Relaxed structures from a DFT study of the ligand transfer F* + SiCl2(CH3)2 → Cl* + SiFCl(CH3)2, which hands Cl to a top Al atom (originally bonded to 5 F) on α-AlF3(01-12) at its fivefold site

They can include metastable forms and reference structures, such as a clean host or a free molecule. Learned potentials proposed many of the starting structures, and made any amorphous part.

A slab (Al48C2Cl2F144H6Si), relaxed in r2SCAN+rVV10 with the first 56 atoms held:
203
Lattice="13.872 0 0 0.5614 13.8607 0 0 0 27.5" pbc="T T F"
F 6.68 0.451 6
F 13.616 0.451 6.001
F 3.353 3.916 6
F 10.285 3.914 6.001
F 6.958 7.379 6.001
F 13.898 7.383 6
F 3.633 10.847 6
F 10.57 10.849 6
F 1.965 0.369 7.363
F 8.901 0.369 7.363
F 3.991 1.794 7.396
F 10.927 1.794 7.397
F 5.574 3.834 7.363
F 12.509 3.834 7.362
F 0.663 5.26 7.395
F 7.6 5.259 7.396
F 2.246 7.3 7.363
F 9.181 7.299 7.362
F 4.272 8.725 7.396
F 11.207 8.725 7.395
F 5.854 10.765 7.363
F 12.791 10.765 7.363
F 0.944 12.19 7.396
F 7.88 12.19 7.396
Al 0.153 0.141 7.579
Al 7.089 0.141 7.579
Al 3.762 3.606 7.579
Al 10.697 3.606 7.58
Al 0.434 7.072 7.579
Al 7.37 7.071 7.579
Al 4.042 10.536 7.579
Al 10.978 10.537 7.579
Al 3.605 0.18 7.966
Al 10.541 0.18 7.967
Al 0.277 3.646 7.966
Al 7.214 3.645 7.967
Al 3.886 7.111 7.966
Al 10.822 7.111 7.965
Al 0.559 10.576 7.966
Al 7.494 10.576 7.966
F 6.93 1.913 8.076
F 13.866 1.913 8.076
F 2.002 3.298 8.083
F 8.938 3.297 8.086
F 3.603 5.378 8.076
F 10.539 5.378 8.075
F 5.611 6.763 8.085
F 12.546 6.763 8.082
F 7.211 8.843 8.075
F 14.147 8.843 8.077
F 2.283 10.227 8.084
F 9.219 10.228 8.083
F 3.883 12.308 8.076
F 10.819 12.308 8.077
F 5.891 13.693 8.084
F 12.827 13.693 8.084
F 4.145 3.337 9.417
F 0.815 6.804 9.42
F 7.748 6.805 9.423
F 4.421 10.27 9.424
F 11.357 10.266 9.418
F 1.094 13.732 9.424
F 8.029 13.733 9.421
F 11.057 3.358 9.46
F 3.291 0.604 9.615
F 10.23 0.6 9.616
F 6.918 4.075 9.617
F 13.838 4.069 9.613
F 3.572 7.538 9.614
F 10.507 7.518 9.617
F 7.178 11 9.614
F 14.118 11.001 9.615
F 5.457 0.597 10.874
F 12.396 0.591 10.881
F 0.678 2.01 10.874
F 7.606 2.017 10.879
F 2.133 4.063 10.864
F 9.074 4.068 10.942
F 4.278 5.484 10.874
F 11.209 5.473 10.943
F 5.736 7.531 10.875
F 12.673 7.525 10.868
F 0.949 8.947 10.877
F 7.881 8.948 10.878
F 2.411 10.994 10.878
F 9.344 10.993 10.873
F 4.557 12.412 10.883
F 11.494 12.406 10.873
Al 0.274 0.277 11.141
Al 7.211 0.277 11.135
Al 3.883 3.743 11.13
Al 0.552 7.205 11.136
Al 7.488 7.208 11.138
Al 4.162 10.673 11.14
Al 11.098 10.67 11.132
Al 10.825 3.733 11.221
Al 3.744 0.281 11.349
Al 0.421 3.741 11.345
Al 4.023 7.211 11.349
Al 0.697 10.675 11.35
Al 7.631 10.676 11.348
Al 10.681 0.272 11.352
Al 7.355 3.747 11.35
Al 10.96 7.208 11.352
F 3.497 2.045 11.612
F 10.428 2.022 11.63
F 5.599 3.422 11.599
F 12.554 3.4 11.616
F 7.096 5.512 11.618
F 14.043 5.506 11.61
F 2.271 6.888 11.611
F 9.201 6.895 11.617
F 3.774 8.975 11.616
F 10.708 8.975 11.6
F 12.815 10.35 11.609
F 5.878 10.352 11.612
F 7.38 12.438 11.612
F 14.322 12.438 11.617
F 2.553 13.815 11.614
F 9.485 13.807 11.609
F 6.896 0.742 12.869
F 13.842 0.743 12.881
F 3.577 4.214 12.861
F 7.172 7.68 12.873
F 14.118 7.683 12.868
F 3.857 11.137 12.879
F 10.786 11.13 12.866
F 10.573 4.128 12.983
F 4.132 0.007 13.07
F 0.83 3.459 13.056
F 7.724 3.469 13.069
F 4.412 6.941 13.07
F 11.361 6.975 13.064
F 1.094 10.406 13.068
F 8.015 10.398 13.069
F 11.634 13.836 13.068
F 0.959 5.615 14.35
F 2.121 0.638 14.432
F 9.048 0.627 14.409
F 4.292 2.141 14.4
F 11.193 2.096 14.422
F 5.726 4.114 14.384
F 12.702 4.106 14.421
F 7.873 5.622 14.436
F 2.402 7.572 14.43
F 9.328 7.604 14.412
F 4.543 9.075 14.423
F 11.501 9.077 14.41
F 6.006 11.03 14.434
F 12.948 11.033 14.401
F 1.221 12.545 14.421
F 8.157 12.532 14.397
Al 0.374 0.424 14.533
Al 7.31 0.408 14.513
Al 3.99 3.878 14.505
Al 0.657 7.343 14.514
Al 7.591 7.36 14.517
Al 4.262 10.813 14.528
Al 11.205 10.805 14.511
Al 10.958 3.846 14.726
Al 3.888 0.4 14.909
Al 10.817 0.38 14.905
Al 0.579 3.875 14.886
Al 7.477 3.86 14.88
Al 4.162 7.324 14.914
Al 11.102 7.335 14.892
Al 0.834 10.794 14.908
Al 7.777 10.794 14.91
F 5.687 0.075 15.092
F 12.622 0.089 15.114
F 0.253 2.072 15.142
F 7.166 2.052 15.124
F 2.375 3.532 15.06
F 9.239 3.551 15.1
F 3.858 5.52 15.124
F 10.744 5.58 15.068
F 5.965 7.026 15.095
F 12.908 7.011 15.095
F 0.527 8.991 15.12
F 7.452 8.999 15.14
F 2.635 10.491 15.102
F 9.575 10.474 15.084
F 11.072 12.439 15.117
F 4.135 12.46 15.133
F 10.478 0.704 16.505
F 3.62 0.828 16.493
F 7.14 4.249 16.475
F 0.416 4.349 16.472
F 3.886 7.727 16.503
F 10.827 7.762 16.482
F 0.533 11.201 16.491
F 7.51 11.225 16.494
Cl 11.538 3.536 17.049
H 8.744 5.548 17.449
H 8.258 2.473 17.674
H 10.166 6.281 18.237
C 9.377 5.536 18.337
H 9.431 1.484 18.576
C 8.889 2.428 18.561
Si 10.049 3.848 18.587
H 8.75 5.794 19.194
H 8.243 2.491 19.44
Cl 11.223 3.777 20.255

A slab (Al48C2Cl2F144H6Si), relaxed in r2SCAN+rVV10 with the first 56 atoms held:
203
Lattice="13.872 0 0 0.5614 13.8607 0 0 0 27.5" pbc="T T F"
F 6.68 0.451 6
F 13.616 0.451 6.001
F 3.353 3.916 6
F 10.285 3.914 6.001
F 6.958 7.379 6.001
F 13.898 7.383 6
F 3.633 10.847 6
F 10.57 10.849 6
F 1.965 0.369 7.363
F 8.901 0.369 7.363
F 3.991 1.794 7.396
F 10.927 1.794 7.397
F 5.574 3.834 7.363
F 12.509 3.834 7.362
F 0.663 5.26 7.395
F 7.6 5.259 7.396
F 2.246 7.3 7.363
F 9.181 7.299 7.362
F 4.272 8.725 7.396
F 11.207 8.725 7.395
F 5.854 10.765 7.363
F 12.791 10.765 7.363
F 0.944 12.19 7.396
F 7.88 12.19 7.396
Al 0.153 0.141 7.579
Al 7.089 0.141 7.579
Al 3.762 3.606 7.579
Al 10.697 3.606 7.58
Al 0.434 7.072 7.579
Al 7.37 7.071 7.579
Al 4.042 10.536 7.579
Al 10.978 10.537 7.579
Al 3.605 0.18 7.966
Al 10.541 0.18 7.967
Al 0.277 3.646 7.966
Al 7.214 3.645 7.967
Al 3.886 7.111 7.966
Al 10.822 7.111 7.965
Al 0.559 10.576 7.966
Al 7.494 10.576 7.966
F 6.93 1.913 8.076
F 13.866 1.913 8.076
F 2.002 3.298 8.083
F 8.938 3.297 8.086
F 3.603 5.378 8.076
F 10.539 5.378 8.075
F 5.611 6.763 8.085
F 12.546 6.763 8.082
F 7.211 8.843 8.075
F 14.147 8.843 8.077
F 2.283 10.227 8.084
F 9.219 10.228 8.083
F 3.883 12.308 8.076
F 10.819 12.308 8.077
F 5.891 13.693 8.084
F 12.827 13.693 8.084
F 4.143 3.338 9.418
F 0.815 6.803 9.42
F 7.748 6.805 9.422
F 4.421 10.27 9.424
F 11.359 10.264 9.417
F 1.094 13.732 9.424
F 8.028 13.734 9.422
F 11.056 3.358 9.461
F 3.292 0.604 9.615
F 10.229 0.603 9.616
F 6.922 4.072 9.619
F 13.841 4.069 9.614
F 3.57 7.538 9.614
F 10.505 7.521 9.615
F 7.178 10.999 9.614
F 14.119 11.001 9.615
F 5.457 0.597 10.876
F 12.397 0.593 10.877
F 0.681 2.011 10.878
F 7.606 2.015 10.884
F 2.134 4.065 10.87
F 4.276 5.485 10.874
F 11.21 5.474 10.932
F 5.735 7.532 10.871
F 12.673 7.524 10.866
F 0.948 8.947 10.878
F 7.882 8.947 10.88
F 2.412 10.993 10.881
F 9.344 10.99 10.87
F 4.557 12.411 10.882
F 11.494 12.406 10.868
F 9.075 4.068 10.953
Al 0.275 0.277 11.141
Al 7.211 0.276 11.139
Al 3.882 3.743 11.132
Al 0.552 7.205 11.134
Al 7.486 7.207 11.136
Al 4.163 10.673 11.14
Al 11.098 10.67 11.129
Al 10.826 3.734 11.221
Al 3.744 0.281 11.35
Al 10.682 0.274 11.349
Al 0.422 3.741 11.348
Al 4.023 7.212 11.347
Al 10.958 7.206 11.345
Al 7.632 10.676 11.349
Al 7.354 3.746 11.357
Al 0.697 10.675 11.35
F 3.495 2.044 11.612
F 10.431 2.024 11.634
F 5.597 3.421 11.598
F 12.556 3.401 11.615
F 7.094 5.513 11.615
F 14.043 5.507 11.612
F 2.27 6.889 11.611
F 9.201 6.894 11.616
F 3.775 8.975 11.616
F 10.71 8.972 11.601
F 12.816 10.35 11.609
F 5.879 10.351 11.613
F 7.382 12.437 11.613
F 14.321 12.438 11.617
F 2.553 13.814 11.613
F 9.487 13.806 11.607
F 6.894 0.733 12.874
F 13.84 0.743 12.881
F 3.583 4.213 12.866
F 7.169 7.678 12.871
F 14.112 7.681 12.867
F 3.861 11.138 12.88
F 10.786 11.132 12.86
F 10.591 4.145 12.982
F 4.13 0.005 13.069
F 0.83 3.466 13.062
F 7.704 3.467 13.074
F 4.416 6.94 13.067
F 11.36 6.957 13.059
F 1.091 10.404 13.07
F 8.018 10.404 13.071
F 11.642 13.837 13.062
F 2.117 0.635 14.425
F 9.05 0.631 14.381
F 4.283 2.141 14.397
F 11.207 2.099 14.424
F 5.724 4.109 14.425
F 12.708 4.117 14.426
F 0.96 5.618 14.377
F 7.865 5.617 14.426
F 2.404 7.578 14.409
F 9.327 7.586 14.406
F 4.548 9.076 14.417
F 11.5 9.073 14.373
F 6.011 11.03 14.442
F 12.949 11.025 14.413
F 1.218 12.542 14.422
F 8.159 12.532 14.428
Al 0.371 0.422 14.532
Al 7.312 0.412 14.522
Al 3.989 3.879 14.512
Al 0.663 7.347 14.508
Al 7.584 7.349 14.514
Al 4.267 10.814 14.529
Al 11.205 10.803 14.503
Al 10.965 3.849 14.726
Al 3.885 0.401 14.908
Al 10.811 0.378 14.895
Al 0.574 3.871 14.897
Al 7.485 3.856 14.905
Al 4.161 7.327 14.908
Al 11.101 7.341 14.867
Al 0.838 10.794 14.911
Al 7.781 10.787 14.917
F 5.683 0.079 15.092
F 12.62 0.086 15.112
F 0.252 2.07 15.144
F 7.171 2.05 15.136
F 2.371 3.535 15.07
F 9.247 3.554 15.058
F 3.848 5.526 15.121
F 10.769 5.582 15.107
F 5.959 7.025 15.098
F 12.908 7.02 15.093
F 0.532 8.989 15.126
F 7.458 8.989 15.133
F 2.638 10.489 15.1
F 9.581 10.461 15.082
F 11.067 12.435 15.1
F 4.136 12.46 15.133
F 10.46 0.686 16.491
F 3.602 0.83 16.489
F 0.399 4.338 16.49
F 7.184 4.264 16.496
F 3.868 7.74 16.493
F 10.833 7.795 16.458
F 0.544 11.196 16.497
F 7.517 11.185 16.51
Cl 11.409 3.38 17.057
H 9.464 6.263 17.516
H 12.543 6.621 17.684
H 8.691 4.823 18.229
C 9.455 5.587 18.371
Si 11.126 4.867 18.601
H 13.503 5.435 18.602
C 12.57 5.996 18.577
H 9.207 6.175 19.258
H 12.516 6.65 19.45
Cl 11.177 3.681 20.263

A slab (Al48C2Cl2F144H6Si), relaxed in r2SCAN+rVV10 with the first 56 atoms held:
203
Lattice="13.872 0 0 0.5614 13.8607 0 0 0 27.5" pbc="T T F"
F 6.68 0.451 6
F 13.616 0.451 6.001
F 3.353 3.916 6
F 10.285 3.914 6.001
F 6.958 7.379 6.001
F 13.898 7.383 6
F 3.633 10.847 6
F 10.57 10.849 6
F 1.965 0.369 7.363
F 8.901 0.369 7.363
F 3.991 1.794 7.396
F 10.927 1.794 7.397
F 5.574 3.834 7.363
F 12.509 3.834 7.362
F 0.663 5.26 7.395
F 7.6 5.259 7.396
F 2.246 7.3 7.363
F 9.181 7.299 7.362
F 4.272 8.725 7.396
F 11.207 8.725 7.395
F 5.854 10.765 7.363
F 12.791 10.765 7.363
F 0.944 12.19 7.396
F 7.88 12.19 7.396
Al 0.153 0.141 7.579
Al 7.089 0.141 7.579
Al 3.762 3.606 7.579
Al 10.697 3.606 7.58
Al 0.434 7.072 7.579
Al 7.37 7.071 7.579
Al 4.042 10.536 7.579
Al 10.978 10.537 7.579
Al 3.605 0.18 7.966
Al 10.541 0.18 7.967
Al 0.277 3.646 7.966
Al 7.214 3.645 7.967
Al 3.886 7.111 7.966
Al 10.822 7.111 7.965
Al 0.559 10.576 7.966
Al 7.494 10.576 7.966
F 6.93 1.913 8.076
F 13.866 1.913 8.076
F 2.002 3.298 8.083
F 8.938 3.297 8.086
F 3.603 5.378 8.076
F 10.539 5.378 8.075
F 5.611 6.763 8.085
F 12.546 6.763 8.082
F 7.211 8.843 8.075
F 14.147 8.843 8.077
F 2.283 10.227 8.084
F 9.219 10.228 8.083
F 3.883 12.308 8.076
F 10.819 12.308 8.077
F 5.891 13.693 8.084
F 12.827 13.693 8.084
F 4.143 3.337 9.418
F 0.814 6.804 9.421
F 7.747 6.806 9.423
F 4.421 10.27 9.423
F 11.358 10.267 9.418
F 1.094 13.731 9.423
F 8.029 13.733 9.422
F 11.058 3.357 9.458
F 3.294 0.604 9.616
F 10.229 0.599 9.616
F 6.917 4.075 9.616
F 13.838 4.069 9.613
F 3.571 7.538 9.614
F 10.509 7.517 9.618
F 7.179 11.002 9.613
F 14.118 11.002 9.615
F 5.459 0.599 10.879
F 12.395 0.589 10.883
F 0.678 2.01 10.873
F 7.607 2.017 10.876
F 2.132 4.062 10.866
F 9.075 4.068 10.939
F 4.276 5.484 10.874
F 11.209 5.472 10.944
F 5.734 7.531 10.875
F 12.673 7.524 10.869
F 0.949 8.947 10.878
F 7.881 8.95 10.876
F 2.411 10.994 10.877
F 9.344 10.996 10.874
F 4.558 12.412 10.883
F 11.494 12.406 10.875
Al 0.276 0.276 11.139
Al 7.212 0.278 11.136
Al 3.882 3.743 11.131
Al 0.551 7.205 11.138
Al 7.487 7.21 11.139
Al 4.162 10.673 11.139
Al 11.098 10.669 11.133
Al 10.824 3.732 11.217
Al 0.42 3.74 11.346
Al 7.355 3.748 11.349
Al 4.022 7.211 11.349
Al 0.698 10.674 11.348
Al 7.632 10.678 11.347
Al 3.746 0.281 11.35
Al 10.68 0.272 11.35
Al 10.959 7.208 11.355
F 3.496 2.044 11.613
F 10.428 2.02 11.628
F 5.598 3.421 11.598
F 12.553 3.398 11.614
F 7.095 5.513 11.615
F 14.043 5.505 11.611
F 2.27 6.888 11.611
F 9.201 6.896 11.617
F 3.774 8.975 11.616
F 10.707 8.976 11.6
F 5.878 10.353 11.612
F 12.816 10.35 11.609
F 7.38 12.441 11.613
F 14.323 12.438 11.617
F 2.555 13.815 11.615
F 9.486 13.807 11.612
F 6.91 0.747 12.874
F 13.843 0.745 12.877
F 3.574 4.211 12.862
F 7.169 7.687 12.872
F 14.118 7.681 12.871
F 3.856 11.138 12.878
F 10.789 11.131 12.869
F 10.573 4.118 12.979
F 4.141 0.009 13.07
F 0.821 3.457 13.06
F 7.724 3.465 13.064
F 4.41 6.939 13.07
F 11.363 6.978 13.065
F 1.095 10.404 13.067
F 8.017 10.402 13.067
F 11.621 13.837 13.072
F 2.129 0.642 14.416
F 4.294 2.142 14.412
F 11.191 2.088 14.433
F 5.725 4.118 14.372
F 12.695 4.094 14.442
F 0.948 5.611 14.36
F 7.876 5.625 14.397
F 2.399 7.565 14.432
F 9.328 7.608 14.402
F 4.543 9.074 14.416
F 11.503 9.075 14.418
F 6.006 11.031 14.431
F 12.95 11.035 14.399
F 1.237 12.542 14.41
F 8.153 12.54 14.389
Al 0.387 0.421 14.523
Al 7.306 0.417 14.522
F 9.051 0.626 14.48
Al 3.991 3.881 14.506
Al 0.653 7.341 14.518
Al 7.593 7.36 14.516
Al 4.263 10.811 14.526
Al 11.207 10.8 14.512
Al 10.946 3.839 14.722
Al 3.889 0.4 14.909
Al 10.835 0.371 14.904
Al 0.575 3.87 14.895
Al 7.477 3.876 14.877
Al 4.164 7.324 14.914
Al 11.095 7.329 14.9
Al 0.837 10.794 14.904
Al 7.777 10.797 14.906
F 5.686 0.078 15.102
F 12.637 0.074 15.098
F 0.259 2.061 15.146
F 7.155 2.065 15.126
F 2.373 3.533 15.059
F 9.234 3.538 15.091
F 3.859 5.521 15.128
F 10.742 5.571 15.052
F 5.966 7.026 15.093
F 12.904 7.013 15.101
F 0.527 8.993 15.121
F 7.453 9.003 15.138
F 2.637 10.489 15.103
F 9.575 10.48 15.082
F 11.079 12.436 15.126
F 4.136 12.46 15.129
F 10.572 0.691 16.528
F 3.602 0.817 16.494
F 0.417 4.335 16.484
F 7.14 4.313 16.456
F 3.884 7.739 16.5
F 10.806 7.75 16.484
F 0.536 11.218 16.484
F 7.512 11.239 16.489
Cl 11.507 3.623 17.082
H 8.725 1.441 17.66
H 8.147 3.118 17.893
C 8.711 2.297 18.333
H 11.64 0.677 18.725
Si 10.423 2.789 18.76
H 8.215 2.005 19.264
C 11.564 1.51 19.423
H 12.556 1.929 19.598
Cl 10.367 4.394 20.026
H 11.175 1.144 20.375
